Relaxed surfaces of LiAlGeS4 (I-4)

Miller indices refer to the conventional cell with roughly a = 5.6 Å, c = 9.6 Å. A slab's termination, or an adsorbate's site, needn't be the most stable one. Unless it was free, the lattice is the bulk crystal's, which may come from another functional.

A (121) slab (5 Al, 5 Ge, 5 Li and 20 S atoms), relaxed in r2SCAN with the first 12 atoms held:
35
Lattice="6.2107 0 0 1.6381 10.0442 0 0 0 25.9305" pbc="T T F"
S 0.799 1.621 10.949
Ge 2.616 6.044 11.338
S 6.722 5.356 11.516
Al 2.127 9.662 11.953
S 6.177 9.106 12.323
S 3.956 2.477 13.023
Li 5.722 6.853 13.184
S 3.415 6.048 13.411
Ge 3.594 0.427 13.799
S 3.128 9.783 13.978
Al 3.105 4.044 14.414
S 0.945 3.488 14.784
S 2.794 10.016 7.626
S 6.4 3.564 8.04
S 5.597 7.212 8.253
Li 1.494 8.166 8.314
S 4.042 0.996 8.859
Ge 6.248 1.509 8.893
Al 4.532 9.082 8.893
Al 5.664 5.212 9.471
S 3.494 4.693 9.824
S 2.862 8.145 10.428
Li 3.144 2.403 10.745
S 6.582 6.895 15.394
S 4.392 0.385 15.844
Li 0.496 1.369 15.814
S 4.141 4.169 16.374
Ge 6.292 4.872 16.366
Al 5.767 8.39 16.851
S 3.664 7.705 17.368
Li 2.932 5.432 18.034
S 1.435 1.295 18.057
Ge 2.487 9.374 18.129
S 6.921 4.816 18.375
S 6.778 8.676 18.835

A (100) slab (4 Al, 4 Ge, 4 Li and 16 S atoms), relaxed in r2SCAN:
28
Lattice="5.7007 0 0 0 9.4497 0 0 0 25.4574" pbc="T T F"
S 1.207 6.022 6.926
S 4.315 3.513 7.185
Ge 0.099 4.82 8.227
Li 2.709 6.891 8.484
Al 3.208 2.898 8.946
S 1.26 3.469 9.693
S 4.443 5.79 9.802
S 4.123 1.105 9.908
S 1.41 8.305 10.028
Al 5.658 7.033 11.238
Ge 2.818 9.421 11.338
Li 0.018 2.254 11.385
S 4.267 8.248 12.55
S 1.253 5.829 12.663
S 1.598 1.104 12.794
S 4.285 3.523 12.907
Ge 0.033 4.696 14.12
Li 2.833 6.979 14.072
Al 2.893 2.308 14.219
S 1.441 3.58 15.43
S 4.428 5.83 15.55
S 4.108 1.065 15.655
S 1.59 8.194 15.764
Al 5.343 7.623 16.511
Li 0.141 2.166 16.974
Ge 2.752 0.095 17.231
S 4.236 8.238 18.272
S 1.644 1.297 18.531

A (101) slab (3 Al, 3 Ge, 3 Li and 12 S atoms), relaxed in r2SCAN with the first 7 atoms held:
21
Lattice="5.7007 0 0 -2.8504 5.518 0 0 0 27.3071" pbc="T T F"
S 4.278 0.773 11.911
Al 0 4.596 12.365
S 1.264 2.817 12.959
Ge 0 1.101 13.585
S -1.427 4.985 14.076
Li 2.85 3.124 14.806
S 4.437 1.347 15.396
S -1.078 4.59 6.974
S 4.609 1.182 8.3
Al 3.714 3.258 8.513
Ge 0.414 4.96 8.547
S 1.571 3.047 8.848
Li 0.372 1.282 10.3
S -1.09 4.666 10.291
S 1.432 3.352 16.687
Al 0.033 1.709 17.298
S -1.609 5.4 17.771
Ge 2.752 3.736 18.5
S 4.224 2.078 18.894
Li 2.966 0.101 19.517
S 1.62 3.959 20.274

A (110) slab (8 Al, 8 Ge, 8 Li and 32 S atoms), relaxed in r2SCAN:
56
Lattice="8.062 0 0 0 9.4497 0 0 0 30.1841" pbc="T T F"
S 1.375 4.035 7.62
S 4.387 9.127 7.764
Ge 7.247 4.441 8.048
S 7.37 6.693 7.962
Al 1.896 2.342 9.046
Li 1.618 6.389 8.972
Al 5.507 7.544 9
S 0.027 1.044 9.107
S 3.836 1.134 9.2
Li 5.927 2.228 9.175
S 4.035 5.805 9.164
S 2.176 3.441 11.034
S 1.75 8.047 11.021
S 6.041 8.318 11.05
Ge 8.005 9.342 11.016
Ge 4.024 4.672 11.067
S 5.976 3.594 11.197
S 7.984 1.078 12.905
S 3.896 5.816 12.961
Al 1.986 7.022 13.027
Al 6.081 2.296 13.064
Li 6.036 6.976 13.088
S 4.159 1.101 13.178
Li 2.039 2.293 13.164
S 0.104 5.782 13.213
S 2.118 8.271 14.911
S 6.175 3.484 14.987
Ge 8.054 4.659 15.124
Ge 4.039 9.383 15.061
S 5.919 8.208 15.197
S 1.913 3.546 15.273
S 3.927 1.057 16.971
S 7.934 5.826 17.006
Li 1.992 7.017 17.02
Li 6.057 2.251 17.096
Al 6.012 7.021 17.121
S 0.135 1.092 17.223
Al 2.045 2.297 17.157
S 4.109 5.803 17.279
S 6.117 8.319 18.987
S 6.052 3.593 19.134
S 1.855 8.166 19.15
Ge 0.007 9.396 19.117
S 2.281 3.322 19.163
Ge 4.088 4.617 19.168
S 8.058 1.08 21.02
S 0.195 5.859 20.984
Li 6.166 6.953 21.01
S 4.004 5.769 21.077
Al 2.135 7.067 21.138
Li 2.413 1.664 21.212
Al 6.586 2.819 21.184
Ge 4.846 9.165 22.136
S 4.723 1.969 22.222
S 7.706 4.403 22.42
S 2.656 8.76 22.564

A (301) slab (6 Al, 6 Ge, 6 Li and 24 S atoms), relaxed in r2SCAN with the first 17 atoms held:
42
Lattice="5.7007 0 0 -2.8504 14.4583 0 0 0 26.461" pbc="T T F"
S -1.586 10.106 11.052
S 1.423 12.524 11.372
Al 0 6.386 11.755
S 1.586 0.281 11.979
Ge 2.85 8.702 12.221
S 4.278 2.634 12.619
Li 0 11.018 12.687
S 1.264 4.912 12.915
S -1.427 7.33 13.234
Al 2.85 1.192 13.618
S 1.586 9.545 13.842
Ge 0 3.508 14.084
Li 2.85 5.824 14.55
S -1.423 11.899 14.482
S 1.264 14.176 14.778
S 1.423 2.136 15.097
Al 2.85 10.456 15.481
S 4.518 3.784 7.018
S 1.383 6.422 7.219
Ge 0.34 4.887 8.169
Al 3.577 3.25 8.93
S -1.195 13.104 8.93
Li 2.836 6.836 8.973
S 4.329 1.102 9.303
S 1.453 3.318 9.397
S 4.564 5.384 9.959
Ge 0.161 14.138 10.367
Al -2.357 12.096 10.486
S 1.446 7.819 10.721
Li 0.193 1.938 10.952
S 4.406 4.375 15.692
Ge -0.065 12.827 16.053
S 1.517 6.676 16.329
Li 0.162 0.333 16.358
S -1.641 8.902 16.657
S 1.419 11.383 16.923
Al -0.447 6.039 16.963
S -1.092 13.707 17.667
Ge 2.671 7.717 18.043
Li 0.052 9.876 18.226
S 4.115 6.183 18.8
S 1.528 8.604 19.544
